Relaxed structures from a DFT study of the reaction Hf-N + H2O → Hf-OH + H-N of one molecule with one Hf-N bond in amorphous Hf2Si2O5N2

They can include metastable forms, forms that only their symmetry keeps from distorting, and reference structures, such as a clean host or a free molecule. Many lattices were held, and may come from another functional. Learned potentials proposed many of the starting structures, and made any amorphous part.

A cell of the film after the reaction (2 H, 20 Hf, 20 N, 51 O and 20 Si atoms), relaxed in r2SCAN+rVV10:
113
Lattice="10.8604 -0.0117 -0.0561 -0.0153 11.3344 -0.1012 -0.0542 -0.1021 10.9051" pbc="T T T"
Hf 2.611 6.949 -0.046
O 7.474 9.657 0.044
Si 5.993 10.485 0.106
Hf 5.567 2.785 0.152
O 3.465 3.418 0.236
N 9.374 4.691 0.229
O 7.482 6.805 0.489
Hf 9.274 10.88 0.523
O 0.958 5.941 0.65
Hf 10.437 3.06 0.766
Si -0.013 7.245 1
Hf 5.571 5.96 1.103
Si 8.559 5.742 1.228
O 1.176 8.298 1.47
O 9.847 1.188 1.565
O 1.363 2.419 1.619
O 7.04 2.458 1.646
O 4.284 1.356 1.682
N 5.738 10.521 1.778
O 3.608 6.54 1.874
N 5.067 4.115 2.113
N 9.645 6.812 2.072
Hf 3.241 3.047 2.222
O 7.489 5.008 2.236
O 9.042 9.727 2.168
Si 4.449 -0.007 2.576
Si 6.593 3.652 2.643
O 3.196 10.29 2.579
Hf 7.015 9.316 2.687
O 10.264 3.485 2.845
O 6.257 7.327 2.918
H 7.702 0.727 3.135
Hf 1.76 9.084 3.22
O 0.602 10.827 3.18
Hf 0.646 1.526 3.285
O 2.487 4.568 3.274
Si 3.093 6.037 3.369
O 7.75 11.276 3.61
Si 9.795 7.192 3.735
O 2.605 1.607 3.8
O 1.991 7.112 3.884
O 4.799 0.519 4.149
Hf 9.678 10.245 4.071
O 6.609 3.432 4.248
O 8.328 7.947 4.19
N 10.787 8.492 4.228
Si 10.343 4.186 4.334
Si 6.893 7.117 4.442
O 6.225 9.569 4.424
O 4.248 6.204 4.512
N 10.369 5.845 4.58
O 7.533 5.701 4.805
N 10.189 0.941 4.861
O 0.787 3.248 4.912
Si 3.563 1.117 5.201
O 3.558 8.761 5.163
N 9.107 3.549 5.332
Si 7.511 4.209 5.389
H 0.101 0.757 5.578
O 2.573 11.182 5.596
Hf 6.487 11.193 5.569
O 7.528 1.549 5.688
Si 9.07 1.904 5.731
Si 4.378 7.376 5.663
O 5.995 7.507 5.723
O 8.583 10.279 5.824
O 3.238 2.674 5.896
Hf 0.88 6.936 5.864
Si 1.815 3.514 6.19
N 1.987 5.191 6.326
O 4.87 1.091 6.4
Si 2.792 9.696 6.377
N 1.378 8.802 6.72
N 6.925 4.095 6.962
N 3.826 7.004 7.212
O 9.591 1.493 7.291
Hf 5.281 2.845 7.414
Si 2.989 5.635 7.648
N 3.905 9.916 7.612
N 1.229 2.817 7.651
Hf 8.878 10.684 7.709
N 6.922 -0.005 7.825
O 0.015 6.708 7.766
O 3.955 4.293 7.915
Si 10.59 2.455 8.228
O 0.172 10.701 8.239
O 9.561 3.74 8.415
Si 7.845 4.091 8.422
O 9.145 8.87 8.423
O 6.444 8.06 8.583
Hf 0.43 8.544 8.577
Hf 4.537 8.263 8.833
O 8.217 5.654 8.873
O 4.308 2.125 9.039
Hf 4.148 -0.013 9.131
N 6.993 2.698 9.091
Si 7.136 0.975 9.211
N 2.182 5.535 9.197
Hf 2.558 3.427 9.37
Hf 10.64 5.425 9.534
O 10.727 1.55 9.63
Hf 8.007 7.562 9.576
O 2.174 8.311 9.603
Si 0.727 0.138 9.671
O 2.273 0.511 9.707
O 8.579 0.344 9.782
O 0.727 3.681 10.233
N 4.606 9.766 10.223
N 10.163 7.396 10.291
N 5.999 0.621 10.414
O 4.519 6.879 10.469
O 5.895 4.57 10.582
O 0.153 10.479 10.737

A cell of the film after the gas was taken out (20 Hf, 20 N, 50 O and 20 Si atoms), relaxed in r2SCAN+rVV10:
110
Lattice="10.8604 -0.0117 -0.0561 -0.0153 11.3344 -0.1012 -0.0542 -0.1021 10.9051" pbc="T T T"
Hf 2.615 6.971 0.015
Hf 5.586 2.873 0.182
O 7.487 9.75 0.19
Si 5.958 10.565 0.183
O 3.457 3.301 0.304
N 9.362 4.738 0.253
Hf 9.397 10.967 0.539
O 7.511 6.911 0.579
O 0.989 5.894 0.72
Hf 10.487 3.159 0.93
Si 0.025 7.203 1.053
Hf 5.55 5.978 1.156
Si 8.572 5.77 1.285
O 9.939 1.258 1.548
O 1.211 8.256 1.514
O 7.114 2.577 1.609
O 1.373 2.449 1.809
N 5.706 10.393 1.847
O 3.591 6.496 1.934
O 4.38 1.317 1.953
N 5.081 4.125 2.099
N 9.674 6.827 2.128
O 9.13 9.831 2.174
Hf 3.257 2.966 2.331
O 7.48 5.098 2.324
Hf 7.202 9.151 2.314
O 3.178 10.226 2.643
Si 4.456 11.215 2.625
Si 6.606 3.683 2.659
O 10.215 3.66 2.87
O 6.199 7.408 2.906
O 0.583 10.717 3.193
Hf 1.739 9.041 3.303
Hf 0.601 1.353 3.404
O 2.655 4.498 3.473
Si 3.131 6.013 3.456
Si 9.803 7.173 3.802
O 2.619 1.52 3.935
O 1.96 7.028 3.946
O 7.297 10.271 3.963
O 8.296 7.895 4.126
Hf 9.5 10.197 4.198
O 6.558 3.469 4.268
N 10.762 8.47 4.35
O 4.777 0.234 4.365
Si 10.291 4.178 4.407
Si 6.829 7.185 4.418
O 4.344 6.326 4.531
N 9.894 0.887 4.577
N 10.271 5.83 4.701
O 0.743 3.253 4.98
O 7.271 5.787 5.015
O 3.439 8.811 5.128
Si 3.527 1.055 5.324
N 9.006 3.512 5.318
Si 7.448 4.232 5.423
O 5.945 8.057 5.489
O 7.412 1.385 5.617
Si 8.973 1.818 5.585
Si 4.374 7.518 5.663
Hf 6.45 11.06 5.757
O 2.487 11.196 5.777
Hf 0.832 6.927 5.937
O 3.277 2.682 5.962
O 8.531 10.197 6.03
Si 1.839 3.55 6.2
N 2.03 5.234 6.349
Si 2.769 9.693 6.448
O 4.823 1.036 6.546
N 1.442 8.711 6.844
N 6.925 4.032 7.002
O 9.579 1.472 7.168
N 3.981 6.992 7.211
Hf 5.243 2.864 7.437
N 4.054 9.85 7.525
N 1.25 2.893 7.671
Si 3.041 5.672 7.665
O -0.027 6.692 7.837
Hf 8.916 10.737 7.839
N 6.893 0.03 7.959
O 3.969 4.322 7.957
Si 10.592 2.418 8.118
O 0.204 10.64 8.198
O 9.571 3.695 8.418
Si 7.87 4.052 8.44
O 6.499 8.038 8.633
O 9.159 8.929 8.586
Hf 0.443 8.524 8.674
O 8.236 5.622 8.872
Hf 4.587 8.258 8.872
Hf 4.301 0.012 8.998
O 4.333 2.164 9.077
N 7.006 2.736 9.176
N 2.223 5.565 9.235
Si 7.145 1.037 9.324
Hf 2.563 3.439 9.421
O 2.38 0.443 9.544
O 10.808 1.506 9.482
Si 0.824 0.127 9.573
Hf 10.665 5.376 9.576
Hf 8.067 7.488 9.586
O 2.218 8.338 9.657
O 8.602 0.421 9.86
N 4.679 9.83 10.162
O 0.755 3.658 10.322
N 10.212 7.357 10.341
N 6.003 0.696 10.521
O 5.876 4.666 10.579
O 4.525 6.961 10.563
O 0.245 10.515 10.688

A cell of the film with the gas or its products, at a minimum along the reaction's path (2 H, 20 Hf, 20 N, 51 O and 20 Si atoms), relaxed in r2SCAN+rVV10:
113
Lattice="11.173 -0.1768 -0.0694 -0.1798 10.9036 -0.0753 -0.0705 -0.0753 11.4822" pbc="T T T"
Si 7.142 10.189 -0.1
O 7.751 0.844 0.149
O 3.379 8.702 0.348
O 4.842 4.968 0.447
O 9.617 6.146 0.476
N 5.8 7.498 0.578
Hf 9.806 8.305 0.697
O 4.183 0.301 1.008
O 0.694 4.693 0.951
N 6.574 3.232 1.071
Hf 3.849 6.69 1.137
O 10.313 10.198 1.071
Si 7.506 1.888 1.406
O 6.914 9.825 1.538
O 1.329 1.477 1.619
Si 6.723 8.19 1.792
O 9.009 2.196 1.985
O 0.052 7.64 2.035
Si 0.37 0.256 2.136
O 8.28 7.704 2.052
O 3.183 4.928 2.155
Hf 1.84 3.476 2.251
Hf 10.504 5.495 2.3
O 3.603 2.406 2.496
Hf 5.022 3.92 2.453
Hf 3.216 0.435 2.739
O 6.673 1.266 2.671
O 5.797 5.708 2.894
N 3.199 7.56 2.938
N 1.263 10.146 2.883
O 8.753 5.163 3.034
N 11.037 3.601 3.189
Si 9.954 2.307 3.275
O 10.773 0.817 3.376
N 6.204 8.245 3.433
Hf 1.342 8.118 3.593
N 4.329 10 3.661
Hf 6.403 10.589 3.692
Hf 7.413 6.369 3.808
Si 4.495 8.242 3.759
O 2.214 3.726 4.288
O 5.384 3.586 4.406
N 0.129 6.455 4.522
O 8.124 10.702 4.609
O 9.262 2.296 4.745
O 10.725 8.824 4.674
N 2.696 0.891 4.844
Hf 0.587 10.796 4.983
Si 2.371 2.455 5.301
Hf 0.211 4.443 5.291
O 8.771 7.048 5.258
Si 10.337 7.432 5.429
O 4.341 7.906 5.367
O 1.957 9.271 5.361
O 5.688 0.727 5.542
Si 9 0.901 5.651
Si 5.688 4.378 5.749
Hf 3.792 10.155 5.668
O 0.81 2.455 5.824
N 6.803 5.678 5.757
O 4.39 5.352 6.321
N 10.412 0.286 6.353
O 3.249 2.988 6.552
O 1.785 5.239 6.553
O 7.943 1.433 6.74
Si 6.328 1.542 6.844
O 5.432 9.363 6.847
N 10.21 4.686 6.905
N 5.907 3.229 7.007
Si 3.169 4.527 7.014
Hf 5.59 7.293 6.981
Hf 8.437 5.889 7.139
N 10.33 7.393 7.203
H 0.874 2.662 7.277
O 3.443 -0.029 7.597
O 7.552 7.758 7.8
Si 10.587 0.379 8.031
Hf 0.637 6.211 7.961
O 0.895 3.161 8.166
O 5.96 0.845 8.259
O 8.001 4.035 8.318
O 6.159 5.694 8.41
O 1.022 0.38 8.507
Si 6.353 4.042 8.455
O 3.322 4.575 8.61
O 1.9 7.616 8.553
Hf 4.909 10.053 8.641
O 9.586 10.106 8.643
O 9.991 1.656 8.78
H 1.454 2.679 8.796
Hf 10.029 3.565 8.787
Si 2.576 0.444 8.906
O 4.988 7.891 8.868
Hf 9.339 8.266 8.882
O 3.088 1.948 9.279
O 8.831 6.26 9.442
Si 3.644 3.425 9.74
N 0.306 5.186 9.67
N 5.414 3.488 9.831
N 2.969 10.184 9.92
Hf 6.457 7.347 10.185
Hf 1.786 8.22 10.378
O 10.887 8.17 10.425
O 9.235 3.765 10.649
N 5.581 9.894 10.606
Si 8.803 5.28 10.773
N 8.038 8.755 10.761
O 2.509 3.769 10.89
O 7.141 5.335 10.945
Si 1.37 5.042 10.986
Si 6.032 4.129 11.306
N 2.23 6.46 11.266
Si 4.003 10.007 11.306

A cell of the film with the gas or its products, at a minimum along the reaction's path (2 H, 20 Hf, 20 N, 51 O and 20 Si atoms), relaxed in r2SCAN+rVV10:
113
Lattice="11.173 -0.1768 -0.0694 -0.1798 10.9036 -0.0753 -0.0705 -0.0753 11.4822" pbc="T T T"
Si 7.163 10.187 -0.085
O 7.726 0.857 0.146
O 3.367 8.682 0.303
O 4.924 5.043 0.434
O 9.664 6.081 0.514
N 5.78 7.531 0.619
Hf 9.849 8.233 0.771
O 4.234 0.27 0.958
N 6.658 3.319 1.041
O 0.72 4.642 0.986
O 10.387 10.14 1.027
Hf 3.835 6.694 1.143
Si 7.503 1.923 1.397
O 6.942 9.831 1.553
O 1.358 1.457 1.661
Si 6.732 8.194 1.82
O 8.985 2.192 2.037
Si 0.394 0.213 2.131
O 3.213 4.911 2.118
O 0.081 7.61 2.092
O 8.279 7.672 2.062
Hf 1.869 3.46 2.304
Hf 5.051 3.922 2.415
O 3.642 2.396 2.465
Hf 10.511 5.453 2.457
O 6.607 1.304 2.627
Hf 3.254 0.413 2.7
O 5.757 5.725 2.903
N 3.196 7.558 2.937
N 1.295 10.134 2.908
O 8.731 5.138 3.105
N 11.077 3.561 3.228
O 10.703 0.732 3.319
Si 10 2.267 3.274
N 6.227 8.245 3.461
N 4.372 9.976 3.628
Hf 1.336 8.099 3.662
Si 4.508 8.23 3.747
Hf 6.417 10.625 3.675
Hf 7.374 6.359 3.833
O 2.297 3.754 4.328
O 5.368 3.596 4.39
N 0.05 6.404 4.565
O 8.315 -0.085 4.66
O 10.737 8.826 4.669
N 2.9 0.86 4.795
O 9.425 2.342 4.814
Hf 0.625 10.854 4.974
Si 2.445 2.397 5.212
O 8.684 7.125 5.271
O 0.845 2.092 5.37
Si 10.283 7.444 5.41
O 4.299 7.893 5.356
O 1.969 9.308 5.394
O 5.75 0.727 5.538
Hf 0.108 4.158 5.493
Hf 3.816 10.167 5.63
Si 9.038 0.934 5.688
Si 5.601 4.395 5.743
N 6.693 5.727 5.78
O 4.26 5.314 6.306
N 10.376 0.221 6.407
O 3.039 2.951 6.62
O 1.663 5.277 6.633
O 7.975 1.583 6.715
Si 6.351 1.581 6.827
O 5.488 9.327 6.827
N 10.017 4.779 6.87
N 5.818 3.237 7
Si 3.042 4.51 7.039
Hf 5.446 7.258 6.981
Hf 8.375 5.979 7.134
N 10.227 7.455 7.183
H 0.912 2.392 7.5
O 0.361 3.185 7.459
O 3.526 0.007 7.572
Hf 0.412 6.218 7.947
Si 10.676 0.364 8.057
O 7.495 7.732 8.099
O 6.063 0.842 8.241
O 1.149 0.686 8.349
O 7.9 4.105 8.315
Si 6.266 4.086 8.435
O 5.99 5.717 8.397
O 3.263 4.509 8.633
O 1.757 7.525 8.55
Hf 4.948 10.076 8.585
Hf 9.857 3.441 8.671
O 4.825 7.92 8.844
O 10.122 9.963 8.806
Si 2.653 0.514 8.876
O 9.904 1.53 8.851
Hf 9.338 8.265 8.997
H 1.136 4.148 9.061
O 3.288 1.917 9.332
O 9.302 6.118 9.355
N 0.509 4.767 9.592
Si 3.704 3.406 9.778
N 5.452 3.529 9.852
N 2.961 10.177 9.868
Hf 6.322 7.489 10.183
Hf 1.775 8.19 10.357
O 10.909 8.028 10.513
O 9.251 3.736 10.596
N 5.615 9.804 10.573
Si 8.903 5.274 10.742
O 7.232 5.448 10.819
N 8.065 8.763 10.779
O 2.625 3.717 10.984
Si 1.456 4.931 11.07
N 2.206 6.418 11.238
Si 6.123 4.231 11.278
Si 3.999 9.98 11.251

A cell of the film after the reaction (2 H, 20 Hf, 20 N, 51 O and 20 Si atoms), relaxed in r2SCAN+rVV10:
113
Lattice="11.173 -0.1768 -0.0694 -0.1798 10.9036 -0.0753 -0.0705 -0.0753 11.4822" pbc="T T T"
Si 7.179 10.167 -0.102
O 7.76 0.83 0.134
O 3.402 8.688 0.319
O 4.827 4.96 0.442
O 9.616 6.079 0.492
N 5.81 7.49 0.596
Hf 9.838 8.24 0.712
O 4.231 0.279 0.983
N 6.576 3.225 1.016
O 0.731 4.655 1.009
O 10.365 10.14 1.032
Hf 3.872 6.683 1.17
Si 7.505 1.885 1.384
O 6.941 9.812 1.536
O 1.343 1.448 1.649
Si 6.746 8.178 1.8
O 8.995 2.192 1.997
O 0.072 7.597 2.044
Si 0.382 0.208 2.133
O 8.301 7.683 2.056
O 3.191 4.895 2.163
Hf 1.851 3.44 2.325
Hf 5.033 3.896 2.43
Hf 10.505 5.448 2.417
O 3.619 2.378 2.487
O 6.654 1.269 2.641
Hf 3.235 0.4 2.715
O 5.785 5.698 2.882
N 3.2 7.542 2.95
N 1.28 10.116 2.896
O 8.721 5.121 3.05
N 11.04 3.547 3.243
O 10.73 0.743 3.343
Si 9.956 2.253 3.282
N 6.22 8.227 3.435
Hf 1.329 8.085 3.624
N 4.352 9.969 3.635
Hf 6.405 10.588 3.668
Hf 7.406 6.352 3.817
Si 4.509 8.22 3.753
O 2.244 3.696 4.336
O 5.399 3.559 4.381
N 0.063 6.368 4.509
O 8.117 10.689 4.587
O 10.766 8.775 4.689
N 2.802 0.849 4.818
O 9.3 2.254 4.773
Hf 0.612 10.82 4.99
Si 2.386 2.38 5.293
O 8.737 7.082 5.282
Hf 0.188 4.246 5.421
Si 10.33 7.382 5.426
O 4.347 7.887 5.362
O 1.977 9.271 5.376
O 5.721 0.71 5.529
O 0.795 2.187 5.621
Hf 3.809 10.14 5.641
Si 9.003 0.848 5.661
Si 5.682 4.358 5.722
N 6.785 5.667 5.741
O 4.39 5.327 6.287
N 10.371 0.168 6.359
O 1.821 5.38 6.403
O 3.152 2.987 6.585
O 7.964 1.425 6.747
Si 6.346 1.53 6.83
O 5.48 9.345 6.827
Si 3.121 4.558 6.946
N 10.082 4.732 6.855
N 5.882 3.206 6.979
Hf 5.568 7.283 6.965
Hf 8.387 5.905 7.145
N 10.372 7.352 7.21
O 3.523 -0.021 7.572
O 0.731 3.656 7.87
Hf 0.649 6.111 7.902
O 7.557 7.78 7.871
Si 10.656 0.339 8.006
H 1.34 2.966 8.174
O 6.005 0.844 8.262
O 7.966 3.992 8.304
O 1.101 0.354 8.375
Si 6.327 4.033 8.419
O 6.18 5.691 8.36
O 1.883 7.514 8.548
O 3.246 4.615 8.558
Hf 4.952 10.049 8.608
O 10.163 1.666 8.748
Hf 9.975 3.547 8.735
O 9.713 10.096 8.742
O 4.946 7.875 8.842
Si 2.621 0.458 8.857
Hf 9.361 8.252 8.881
O 3.088 1.969 9.204
O 8.916 6.198 9.443
Si 3.612 3.437 9.659
N 5.37 3.518 9.786
N 0.273 5.24 9.817
N 3.002 10.189 9.886
H 10.931 5.82 10.222
Hf 6.425 7.408 10.19
Hf 1.823 8.193 10.349
O 10.923 8.063 10.428
O 9.205 3.733 10.621
N 5.624 9.818 10.584
Si 8.754 5.241 10.792
N 8.069 8.73 10.767
O 2.521 3.751 10.852
O 7.104 5.346 10.906
Si 1.455 4.998 11.095
Si 6.001 4.13 11.269
N 2.25 6.45 11.292
Si 4.031 9.989 11.276

A cell of the film with the gas or its products, at a minimum along the reaction's path (2 H, 20 Hf, 20 N, 51 O and 20 Si atoms), relaxed in r2SCAN+rVV10:
113
Lattice="11.173 -0.1768 -0.0694 -0.1798 10.9036 -0.0753 -0.0705 -0.0753 11.4822" pbc="T T T"
Si 7.114 10.209 -0.085
O 7.74 0.861 0.147
O 3.364 8.702 0.391
O 4.817 4.973 0.527
O 9.576 6.131 0.551
N 5.759 7.51 0.586
Hf 9.775 8.279 0.707
O 10.355 10.16 1.05
O 4.124 0.297 1.083
N 6.543 3.23 1.114
O 0.676 4.664 1.069
Hf 3.817 6.691 1.178
Si 7.502 1.894 1.416
O 6.877 9.857 1.554
O 1.331 1.468 1.711
Si 6.677 8.225 1.78
O 9.031 2.183 1.934
O 0.018 7.603 2.068
O 8.23 7.745 2.074
Si 0.386 0.203 2.154
O 3.145 4.924 2.249
Hf 1.812 3.468 2.403
Hf 10.477 5.466 2.366
Hf 4.994 3.934 2.507
O 3.585 2.42 2.615
O 6.733 1.275 2.725
Hf 3.176 0.456 2.815
O 5.738 5.745 2.939
N 1.266 10.099 2.914
O 8.643 5.236 3.034
N 3.171 7.556 2.973
Si 9.924 2.19 3.265
N 10.919 3.55 3.303
O 10.74 0.719 3.379
N 6.136 8.286 3.421
Hf 1.309 8.071 3.621
N 4.282 10.021 3.723
Hf 6.335 10.594 3.725
Si 4.441 8.261 3.796
Hf 7.294 6.495 3.858
H 8.762 4.609 4.264
O 2.106 3.702 4.424
O 5.398 3.632 4.451
O 9.055 1.963 4.63
N 0.084 6.401 4.559
O 10.698 8.768 4.654
O 7.966 10.41 4.791
N 2.585 0.891 4.941
Hf 0.554 10.721 5.011
H 8.703 3.349 5.294
O 8.937 4.319 5.268
O 8.753 7.031 5.28
O 4.316 7.92 5.402
O 1.933 9.223 5.404
Si 2.208 2.434 5.468
Hf 0.082 4.399 5.454
Si 10.325 7.406 5.46
O 5.648 0.757 5.577
Si 8.899 0.672 5.693
Hf 3.748 10.147 5.735
Si 5.621 4.439 5.801
N 6.667 5.806 5.809
O 0.668 2.505 6.008
N 10.357 0.157 6.347
O 4.29 5.34 6.389
O 3.174 2.958 6.659
O 1.7 5.213 6.694
O 7.933 1.412 6.764
Si 6.303 1.566 6.875
O 5.409 9.373 6.893
N 5.893 3.264 7.033
Hf 5.546 7.296 7.035
Si 3.097 4.5 7.105
Hf 8.469 5.838 7.096
N 10.285 4.701 7.232
N 10.311 7.394 7.23
O 3.482 0.004 7.646
O 7.535 7.704 7.858
Si 10.665 0.334 8.001
Hf 0.603 6.175 8.118
O 5.967 0.88 8.301
O 1.059 0.131 8.399
O 7.935 4.053 8.399
Si 6.282 4.06 8.516
O 6.026 5.7 8.499
O 1.898 7.606 8.643
O 10.49 1.774 8.666
O 3.226 4.544 8.703
Hf 4.902 10.089 8.69
O 9.527 10.204 8.706
Si 2.545 0.432 8.927
Hf 9.961 3.573 8.944
O 4.97 7.937 8.933
Hf 9.297 8.311 8.881
O 2.991 1.931 9.325
O 8.866 6.261 9.514
N 0.381 4.944 9.739
Si 3.564 3.373 9.805
N 5.347 3.469 9.883
N 2.938 10.19 9.967
Hf 6.428 7.331 10.194
O 10.85 8.131 10.424
Hf 1.766 8.231 10.442
N 5.54 9.958 10.658
O 9.132 3.76 10.777
Si 8.735 5.293 10.847
N 8.006 8.769 10.78
O 2.549 3.727 11.05
O 7.077 5.341 10.974
Si 1.391 4.962 11.1
Si 5.976 4.119 11.348
N 2.17 6.441 11.335
Si 3.967 10.027 11.353

A cell of the film with the gas or its products, at a minimum along the reaction's path (2 H, 20 Hf, 20 N, 51 O and 20 Si atoms), relaxed in r2SCAN+rVV10:
113
Lattice="11.173 -0.1768 -0.0694 -0.1798 10.9036 -0.0753 -0.0705 -0.0753 11.4822" pbc="T T T"
Si 7.129 10.21 -0.101
O 7.711 0.871 0.118
O 3.361 8.707 0.393
O 4.839 5.005 0.509
O 9.645 6.182 0.475
N 5.753 7.518 0.603
Hf 9.808 8.283 0.703
O 10.356 10.176 1.043
O 4.176 0.281 1.079
N 6.544 3.237 1.08
O 0.699 4.647 1.056
Hf 3.807 6.692 1.184
Si 7.49 1.898 1.401
O 6.888 9.876 1.539
O 1.341 1.453 1.706
Si 6.673 8.253 1.78
O 9.017 2.149 1.931
O 8.233 7.762 2.045
O 0.026 7.618 2.071
Si 0.38 0.208 2.161
O 3.158 4.915 2.225
Hf 1.811 3.456 2.398
Hf 10.489 5.446 2.351
Hf 4.991 3.921 2.477
O 3.582 2.401 2.567
O 6.702 1.284 2.706
Hf 3.181 0.447 2.798
O 8.645 5.233 2.789
N 1.26 10.094 2.919
O 5.782 5.691 2.958
N 3.175 7.546 2.989
Si 9.905 2.207 3.266
N 10.921 3.544 3.285
O 10.737 0.731 3.383
N 6.156 8.271 3.413
Hf 1.303 8.057 3.635
Hf 7.421 6.445 3.705
N 4.293 10.008 3.718
Hf 6.346 10.6 3.717
Si 4.466 8.242 3.797
O 5.271 3.541 4.435
O 2.115 3.705 4.396
O 9.066 2.007 4.648
N 0.047 6.398 4.555
O 10.691 8.758 4.672
O 7.998 10.443 4.752
N 2.586 0.899 4.936
Hf 0.562 10.713 5
H 8.649 3.474 5.329
O 8.687 7.032 5.3
Si 2.197 2.454 5.45
O 8.915 4.42 5.383
H 7.545 5.04 5.422
O 4.367 7.891 5.402
O 1.947 9.215 5.4
Hf -0.018 4.403 5.452
Si 10.274 7.391 5.452
O 5.668 0.731 5.58
Si 8.924 0.696 5.679
N 6.685 5.621 5.701
Hf 3.752 10.145 5.718
Si 5.526 4.326 5.78
O 0.663 2.544 6
N 10.382 0.177 6.335
O 4.31 5.331 6.39
O 3.167 2.984 6.643
O 1.687 5.24 6.666
O 7.951 1.372 6.782
Si 6.327 1.519 6.885
O 5.432 9.368 6.88
N 5.899 3.209 7.026
Hf 5.63 7.309 7.018
Si 3.073 4.525 7.088
Hf 8.536 5.775 7.207
N 10.302 7.362 7.226
N 10.324 4.678 7.315
O 3.514 0.01 7.634
O 7.553 7.737 7.835
Si 10.701 0.33 7.987
Hf 0.624 6.169 8.131
O 5.994 0.847 8.322
O 1.096 0.11 8.37
O 7.975 3.961 8.423
O 6.173 5.679 8.393
Si 6.325 4.026 8.488
O 1.904 7.626 8.644
O 10.561 1.749 8.701
O 3.224 4.568 8.685
Hf 4.909 10.062 8.672
O 9.551 10.201 8.679
Si 2.572 0.44 8.912
O 4.968 7.887 8.876
Hf 9.308 8.318 8.867
Hf 10.017 3.54 9
O 3.012 1.945 9.301
O 8.91 6.224 9.449
Si 3.582 3.392 9.78
N 0.419 4.933 9.752
N 5.362 3.511 9.857
N 2.966 10.2 9.958
Hf 6.413 7.39 10.224
Hf 1.769 8.243 10.441
O 10.86 8.157 10.406
N 5.562 9.871 10.638
O 9.146 3.775 10.81
Si 8.761 5.312 10.829
N 8.019 8.767 10.768
O 2.589 3.736 11.039
O 7.101 5.386 10.956
Si 1.422 4.96 11.107
Si 5.998 4.154 11.328
N 2.174 6.453 11.336
Si 3.985 10.014 11.346

A cell of the film after the reaction (2 H, 20 Hf, 20 N, 51 O and 20 Si atoms), relaxed in r2SCAN+rVV10:
113
Lattice="11.173 -0.1768 -0.0694 -0.1798 10.9036 -0.0753 -0.0705 -0.0753 11.4822" pbc="T T T"
Si 7.153 10.138 0.01
O 7.724 0.8 0.195
O 9.751 6.186 0.405
O 3.336 8.662 0.397
O 4.895 5.017 0.54
N 5.746 7.507 0.738
Hf 9.841 8.27 0.722
O 0.743 4.593 0.992
O 4.219 0.228 1.108
N 6.584 3.218 1.084
O 10.382 10.163 1.077
Hf 3.783 6.678 1.194
Si 7.503 1.869 1.441
O 1.384 1.438 1.706
O 6.974 9.769 1.652
Si 6.725 8.131 1.947
O 9.027 2.111 1.985
O 0.098 7.618 2.062
O 8.295 7.614 2.118
Si 0.421 0.199 2.175
O 3.208 4.915 2.24
Hf 10.618 5.425 2.236
Hf 1.88 3.429 2.368
Hf 5.047 3.911 2.483
O 8.786 5.02 2.544
O 3.646 2.382 2.556
O 6.689 1.25 2.726
Hf 3.235 0.425 2.826
N 1.308 10.098 2.934
O 5.999 5.599 2.979
N 3.222 7.531 3.031
N 11.028 3.537 3.228
Si 9.979 2.226 3.264
O 10.779 0.738 3.397
N 6.213 8.188 3.565
Hf 7.714 6.129 3.721
Hf 1.344 8.081 3.661
N 4.34 9.992 3.759
Hf 6.401 10.558 3.752
Si 4.509 8.23 3.859
O 2.194 3.698 4.38
O 5.292 3.578 4.459
N 0.053 6.423 4.554
O 9.23 2.164 4.721
O 10.729 8.807 4.66
O 8.076 10.601 4.741
N 2.643 0.894 4.934
Hf 0.586 10.761 5.028
H 8.508 3.735 5.102
O 8.763 4.68 5.13
H 5.991 6.441 5.118
O 8.685 7.173 5.254
Si 2.239 2.446 5.427
Hf -0.001 4.385 5.387
Si 10.287 7.446 5.424
O 1.955 9.25 5.436
O 4.331 7.925 5.481
O 5.698 0.746 5.62
Si 8.989 0.821 5.713
Si 5.491 4.386 5.801
N 6.519 5.821 5.762
Hf 3.776 10.162 5.756
O 0.682 2.499 5.905
N 10.403 0.202 6.384
O 4.198 5.307 6.373
O 3.133 2.93 6.691
O 1.625 5.163 6.686
O 7.976 1.497 6.784
Si 6.345 1.587 6.894
N 5.881 3.278 7.037
Hf 8.51 5.837 7.023
O 5.437 9.403 6.963
Si 3.025 4.474 7.121
N 10.23 4.631 7.166
Hf 5.517 7.342 7.168
N 10.247 7.361 7.193
O 3.515 0.02 7.675
O 7.491 7.694 7.921
Si 10.688 0.32 8.043
Hf 0.53 6.143 8.089
O 6.027 0.918 8.339
O 7.906 4.109 8.376
O 1.085 0.135 8.466
Si 6.266 4.105 8.508
O 5.937 5.719 8.496
O 1.843 7.559 8.595
O 10.477 1.745 8.73
O 3.234 4.525 8.707
Hf 4.944 10.143 8.727
O 9.546 10.159 8.698
Hf 9.929 3.55 8.924
Hf 9.267 8.275 8.895
Si 2.58 0.434 8.962
O 4.86 7.966 8.993
O 3.065 1.918 9.359
O 9.064 6.176 9.392
N 0.416 4.854 9.674
Si 3.626 3.372 9.81
N 5.394 3.5 9.896
N 2.993 10.183 9.987
Hf 6.314 7.45 10.336
Hf 1.775 8.209 10.394
O 10.881 8.175 10.421
N 5.596 9.798 10.709
O 9.125 3.773 10.759
Si 8.805 5.33 10.788
N 8.032 8.709 10.834
Si 1.434 4.918 11.028
O 7.145 5.432 10.957
O 2.625 3.72 11.058
Si 6.057 4.168 11.347
N 2.173 6.416 11.288
Si 3.993 9.958 11.381
